Relaxed crystal structures

Al2MoO6 (P42/mnm), relaxed in r2SCAN+rVV10:
{"group": "P4_2/mnm", "cell": {"a": 4.476, "c": 8.562}, "sites": [["Al", "4e", 0, 0, 0.3358], ["Mo", "2a", 0, 0, 0], ["O", "4f", 0.305, 0.305, 0], ["O", "8j", 0.3015, 0.3015, 0.3337]]}

Y4Mo4O11 (Pbam), relaxed in r2SCAN+rVV10:
{"group": "Pbam", "cell": {"a": 10.653, "b": 15.797, "c": 5.635}, "sites": [["Y", "4g", 0.0784, 0.0988, 0], ["Y", "4g", 0.1855, 0.7766, 0], ["Y", "4h", 0.0973, 0.2375, 0.5], ["Y", "4h", 0.1179, 0.9228, 0.5], ["Mo", "4g", 0.0916, 0.4321, 0], ["Mo", "4h", 0.0827, 0.4403, 0.5], ["Mo", "8i", 0.1333, 0.5845, 0.2265], ["O", "4e", 0, 0, 0.2542], ["O", "4g", 0.0399, 0.6646, 0], ["O", "4g", 0.2442, 0.5134, 0], ["O", "4h", 0.0489, 0.6529, 0.5], ["O", "4h", 0.2299, 0.5242, 0.5], ["O", "8i", 0.0408, 0.8265, 0.2528], ["O", "8i", 0.186, 0.3634, 0.2593], ["O", "8i", 0.2259, 0.1739, 0.2373]]}
